Relaxed structures from a DFT study of an adatom of C on free-standing monolayer 2H-MoTe2

They can include metastable forms and reference structures, such as a clean host or a free molecule. Learned potentials proposed many of the starting structures, and made any amorphous part.

A slab (CMo36Te72, charge -1, net moment 1 μB), relaxed in r2SCAN+rVV10:
109
Lattice="21.2375 0 0 -10.6187 18.3922 0 0 0 20" pbc="T T F"
Te 0.155 2.328 8.032
Te 8.685 17.1 8.033
Te 14.201 2.015 8.235
Te 15.978 5.094 8.234
Te -1.736 5.223 8.183
Te 5.232 17.29 8.184
Te 3.587 2.045 8.29
Te 7.098 2.037 8.3
Te 10.638 2.034 8.262
Te 17.832 1.97 8.298
Te 5.334 5.121 8.301
Te 8.869 5.104 8.281
Te 12.42 5.095 8.268
Te 1.827 5.204 8.275
Te -3.528 8.207 8.269
Te 0.022 8.225 8.275
Te 3.562 8.198 8.297
Te 7.094 8.17 8.303
Te 10.637 8.166 8.281
Te 14.18 8.17 8.262
Te 1.765 11.247 8.289
Te 5.304 11.215 8.297
Te 8.855 11.219 8.301
Te 12.407 11.233 8.3
Te -5.312 11.262 8.271
Te -1.776 11.266 8.272
Te 7.029 14.214 8.275
Te -7.12 14.346 8.291
Te -3.577 14.331 8.31
Te -0.022 14.304 8.272
Te 3.511 14.267 8.275
Te 10.645 14.269 8.29
Te 1.751 17.35 8.269
Te -5.361 17.392 8.291
Te -1.786 17.368 8.271
Te -9.126 17.535 8.548
Mo 20.427 0.473 9.66
Mo 12.432 3.033 10.042
Mo 15.976 3.043 10.01
Mo -1.606 3.235 9.98
Mo -3.501 6.14 10.037
Mo 14.212 6.116 10.042
Mo 7.019 18.172 9.98
Mo 3.555 18.361 10.037
Mo 3.58 0.057 10.133
Mo 5.34 3.081 10.092
Mo 8.889 3.061 10.072
Mo 1.873 3.159 10.057
Mo 7.111 6.125 10.089
Mo 10.647 6.118 10.066
Mo 0.002 6.181 10.055
Mo 3.571 6.174 10.098
Mo -5.306 9.211 10.061
Mo -1.756 9.229 10.066
Mo 1.784 9.217 10.088
Mo 5.32 9.195 10.101
Mo 8.873 9.178 10.089
Mo 12.416 9.17 10.072
Mo 3.533 12.246 10.088
Mo 7.061 12.219 10.098
Mo 10.624 12.234 10.092
Mo -7.054 12.278 10.083
Mo -3.546 12.261 10.076
Mo -0.012 12.273 10.078
Mo 8.823 15.196 10.057
Mo -1.769 15.339 10.076
Mo 1.752 15.306 10.066
Mo 5.27 15.306 10.055
Mo 12.363 15.269 10.133
Mo -5.361 15.361 10.095
Mo -3.538 18.369 10.083
Mo -0.007 18.388 10.061
C -10.583 18.376 11.365
Te 17.828 1.973 11.677
Te 14.229 2.024 11.82
Te 12.442 5.083 11.831
Te 15.984 5.064 11.821
Te -3.531 8.178 11.839
Te 1.775 17.367 11.839
Te 7.116 2.039 11.864
Te 10.665 2.036 11.854
Te 0.077 2.144 11.873
Te 3.572 2.094 11.893
Te 5.341 5.123 11.886
Te 8.89 5.097 11.871
Te -1.749 5.153 11.867
Te 1.782 5.171 11.875
Te 14.191 8.145 11.854
Te 0.002 8.203 11.867
Te 3.549 8.197 11.899
Te 7.104 8.164 11.884
Te 10.653 8.151 11.871
Te -5.302 11.236 11.873
Te 5.298 11.226 11.899
Te 8.857 11.212 11.886
Te 12.415 11.216 11.865
Te -1.777 11.254 11.874
Te 1.756 11.252 11.882
Te -7.081 14.292 11.916
Te -3.557 14.32 11.855
Te -0.012 14.311 11.874
Te 3.52 14.295 11.867
Te 7.035 14.27 11.875
Te 10.595 14.258 11.893
Te 5.285 17.337 11.867
Te 8.805 17.26 11.872
Te -5.295 17.385 11.916
Te -1.759 17.372 11.873
Te -8.79 17.341 11.968

A slab (CMo36Te72, charge -1, net moment 3 μB), relaxed in rev-vdW-DF2:
109
Lattice="21.2289 0 0 -10.6145 18.3848 0 0 0 20" pbc="T T F"
Te 3.541 2.032 7.545
Te 14.15 2.033 7.546
Te 1.762 5.115 7.544
Te 8.846 5.104 7.549
Te 15.929 5.114 7.546
Te 7.074 8.173 7.549
Te 10.618 8.173 7.549
Te 7.066 14.302 7.547
Te 10.624 14.302 7.547
Te -0.018 2.032 7.595
Te 7.078 2.036 7.552
Te 10.614 2.036 7.553
Te 17.709 2.032 7.596
Te -1.769 5.092 7.579
Te 5.3 5.103 7.55
Te 12.391 5.103 7.551
Te -3.532 8.166 7.569
Te -0.006 8.166 7.569
Te 3.533 8.176 7.552
Te 14.158 8.175 7.553
Te -5.303 11.238 7.564
Te -1.769 11.236 7.566
Te 1.765 11.238 7.563
Te 5.301 11.238 7.553
Te 8.845 11.244 7.552
Te 12.39 11.238 7.553
Te -7.078 14.307 7.57
Te -3.538 14.299 7.566
Te 0 14.299 7.567
Te 3.541 14.307 7.571
Te -8.858 17.37 7.58
Te -5.315 17.361 7.569
Te -1.769 17.358 7.564
Te 1.777 17.361 7.57
Te 5.32 17.371 7.581
Te 8.846 17.385 7.597
Mo 1.785 3.074 9.327
Mo 15.906 3.074 9.329
Mo 8.846 15.302 9.33
Mo 3.532 -0.002 9.38
Mo 7.077 -0.001 9.369
Mo 10.614 -0.001 9.37
Mo 14.158 -0.001 9.382
Mo -1.769 3.073 9.419
Mo 5.309 3.057 9.357
Mo 8.845 3.061 9.36
Mo 12.382 3.057 9.359
Mo -3.535 6.124 9.38
Mo -0.003 6.125 9.379
Mo 3.532 6.133 9.357
Mo 7.075 6.128 9.354
Mo 10.615 6.128 9.355
Mo 14.159 6.133 9.358
Mo -5.306 9.194 9.369
Mo -1.769 9.198 9.376
Mo 1.769 9.194 9.369
Mo 5.305 9.194 9.36
Mo 8.845 9.193 9.355
Mo 12.386 9.194 9.361
Mo -7.075 12.257 9.37
Mo -3.536 12.258 9.376
Mo -0.002 12.258 9.376
Mo 3.537 12.257 9.37
Mo 7.069 12.259 9.359
Mo 10.622 12.259 9.359
Mo -8.848 15.326 9.381
Mo -5.302 15.318 9.377
Mo -1.769 15.318 9.376
Mo 1.765 15.318 9.378
Mo 5.31 15.326 9.382
Mo -10.606 18.381 9.42
Mo 7.069 18.381 9.421
Te 7.074 2.046 11.172
Te 10.616 2.046 11.173
Te 3.526 2.053 11.169
Te 14.165 2.053 11.171
Te -1.769 5.119 11.208
Te 1.772 5.092 11.169
Te 5.304 5.105 11.16
Te 8.845 5.108 11.164
Te 12.387 5.105 11.162
Te 15.919 5.092 11.171
Te -3.541 8.171 11.182
Te 0.003 8.171 11.182
Te 3.54 8.168 11.172
Te 7.077 8.17 11.164
Te 10.613 8.17 11.165
Te 14.151 8.168 11.173
Te -5.309 11.234 11.18
Te -1.769 11.237 11.187
Te 1.771 11.234 11.18
Te 5.311 11.235 11.173
Te 8.846 11.238 11.162
Te 12.38 11.235 11.173
Te -7.078 14.297 11.183
Te -3.537 14.299 11.188
Te -0.001 14.298 11.188
Te 3.54 14.297 11.184
Te 7.091 14.304 11.172
Te 10.6 14.305 11.172
Te -8.835 17.358 11.209
Te -5.306 17.366 11.182
Te -1.769 17.366 11.18
Te 1.768 17.366 11.183
Te 5.298 17.358 11.21
Te -0.043 2.019 11.3
Te 17.735 2.019 11.3
Te 8.846 17.414 11.3
C 19.461 1.022 12.456

A slab (CMo36Te72, charge -2), relaxed in rev-vdW-DF2:
109
Lattice="21.2289 0 0 -10.6145 18.3848 0 0 0 20" pbc="T T F"
Te 0.041 2.097 7.803
Te -8.807 17.322 8.024
Te 7.053 2.024 8.105
Te 10.599 2.034 8.111
Te 14.137 2.043 8.099
Te 1.759 5.097 8.115
Te 5.286 5.088 8.116
Te 8.828 5.092 8.137
Te 12.374 5.098 8.127
Te 15.896 5.126 8.095
Te -0.013 8.15 8.117
Te -3.537 8.186 8.093
Te 3.524 8.165 8.139
Te 7.066 8.165 8.126
Te 10.613 8.169 8.115
Te 14.159 8.181 8.143
Te -5.304 11.247 8.122
Te -1.76 11.23 8.143
Te 1.777 11.235 8.122
Te 5.314 11.242 8.119
Te 8.845 11.236 8.13
Te 12.392 11.24 8.12
Te -7.07 14.31 8.135
Te -3.527 14.298 8.118
Te 0.014 14.302 8.113
Te 3.562 14.315 8.132
Te 7.102 14.319 8.115
Te 10.622 14.29 8.099
Te -5.291 17.348 8.077
Te -1.77 17.36 8.135
Te 1.786 17.372 8.127
Te 5.345 17.401 8.109
Te 8.87 17.374 8.059
Te 3.459 2.028 8.227
Te 17.738 2.12 8.195
Te -1.802 5.027 8.252
Mo 0.079 0.18 9.638
Mo 10.623 0.006 9.928
Mo 14.178 0.017 9.927
Mo 17.735 0.011 9.912
Mo -1.435 2.815 9.941
Mo 8.826 3.026 9.928
Mo 12.364 3.036 9.927
Mo 1.507 3.081 9.944
Mo 5.345 3.068 9.933
Mo 15.815 3.131 9.927
Mo 0.053 6.142 9.939
Mo 3.539 6.111 9.938
Mo 7.049 6.121 9.931
Mo 10.607 6.133 9.927
Mo 14.146 6.12 9.93
Mo 17.571 6.213 9.939
Mo -5.27 9.215 9.935
Mo -1.778 9.167 9.936
Mo 1.744 9.197 9.934
Mo 5.305 9.204 9.932
Mo 8.848 9.181 9.929
Mo 12.368 9.203 9.93
Mo -7.072 12.261 9.934
Mo -3.539 12.268 9.933
Mo 0.022 12.272 9.931
Mo 3.553 12.258 9.929
Mo 7.074 12.276 9.93
Mo 10.628 12.259 9.927
Mo -5.276 15.344 9.927
Mo -1.755 15.303 9.929
Mo 1.774 15.326 9.928
Mo 8.895 15.315 9.918
Mo 12.352 15.317 9.925
Mo 5.343 15.354 9.924
Mo -7.055 18.243 9.918
Mo -3.566 18.379 9.928
Te 3.459 2.019 11.64
Te -1.802 5.041 11.639
C 0.099 0.148 11.72
Te 10.601 2.034 11.744
Te 17.725 2.113 11.663
Te 8.831 5.091 11.72
Te 12.371 5.097 11.729
Te 3.527 8.171 11.73
Te 7.069 8.166 11.735
Te 10.612 8.167 11.742
Te 14.155 8.179 11.72
Te -5.303 11.249 11.746
Te -1.758 11.234 11.723
Te 1.779 11.24 11.74
Te 5.314 11.244 11.742
Te 8.846 11.234 11.727
Te 12.388 11.238 11.741
Te -7.069 14.318 11.727
Te -3.528 14.302 11.743
Te 0.016 14.305 11.745
Te 3.565 14.319 11.724
Te 7.103 14.328 11.733
Te 10.621 14.284 11.747
Te -1.769 17.36 11.723
Te 1.787 17.372 11.729
Te 5.354 17.4 11.734
Te 7.059 2.025 11.755
Te 14.135 2.043 11.756
Te 1.765 5.114 11.772
Te 5.293 5.088 11.753
Te 15.888 5.121 11.77
Te -3.539 8.192 11.782
Te -0.01 8.157 11.757
Te -5.294 17.349 11.772
Te 8.865 17.38 11.788
Te -8.765 17.308 11.88
Te 0.025 2.195 12.197
